Trigonal LuCaPO from first principles

This crystal was derived from LuZnPO (R-3m; itself a constructed crystal) by replacing Zn by Ca.

Structure relaxed by r2SCAN in our DFT code. Also run on that structure: the hybrid HSE06 (our DFT code). Relaxed separately: PBEsol (our DFT code).

Computing times, on virtual CPUs of a shared AMD EPYC server
Method | k-points | One run
r2SCAN (our DFT code) | 8×8×8 | 78 s on 1 CPU
PBEsol (our DFT code) | 8×8×8 | 57 s on 1 CPU
TASK (VASP) | 8×8×8 | not given
HSE06 (our DFT code) | 4×4×4 | 49 s on 2 CPUs
HSE12 (our DFT code) | 4×4×4 | 53 s on 2 CPUs
One run is the wall time to compute the 8-atom cell from scratch, at fixed geometry with those k-points, plus any analysis of its bands, orbitals and charges, which differs between methods.

The formation energy's elemental references include orthorhombic P.

The crystal is trigonal (R-3m). Its primitive cell in JSON:
{"lattice_angstrom": [[0.0, 0.0, -4.1888], [-3.6276, 0.0, -2.0944], [1.2092, 10.4238, 2.0944]], "species": ["O", "O", "P", "P", "Ca", "Ca", "Lu", "Lu"], "fractional": [[0.1931, 0.1931, 0.5793], [0.8069, 0.8069, 0.4207], [0.4027, 0.4027, 0.2082], [0.5973, 0.5973, 0.7918], [0.2959, 0.2959, 0.8877], [0.7041, 0.7041, 0.1123], [0.1258, 0.1258, 0.3775], [0.8742, 0.8742, 0.6225]]}

Ca has 4 P at 2.62 to 3.34 Å; Lu has 4 O at 2.10 to 2.46 and 3 P at 2.99 Å.

At 0 K, r2SCAN finds no imaginary vibration at the zone centre.

Band gap (eV): r2SCAN gives 1.92, HSE06 gives 2.41, PBEsol gives 1.36
Formation energy (eV/atom): r2SCAN gives −2.133, PBEsol gives −1.948
Volume per atom (Å³): r2SCAN gives 19.80, PBEsol gives 19.28
Mean static permittivity: r2SCAN gives 18.8, PBEsol gives 18.2
Bulk modulus (GPa): PBEsol gives 61
Harmonic-mean electron mass (m_e): r2SCAN gives 1.616, PBEsol gives 1.625

In r2SCAN the gap is indirect; the valence edge is mainly P p; the conduction edge is mainly Ca d. The machine-learned potential MACE-MPA-0 has no result, as it relaxes the crystal to another structure.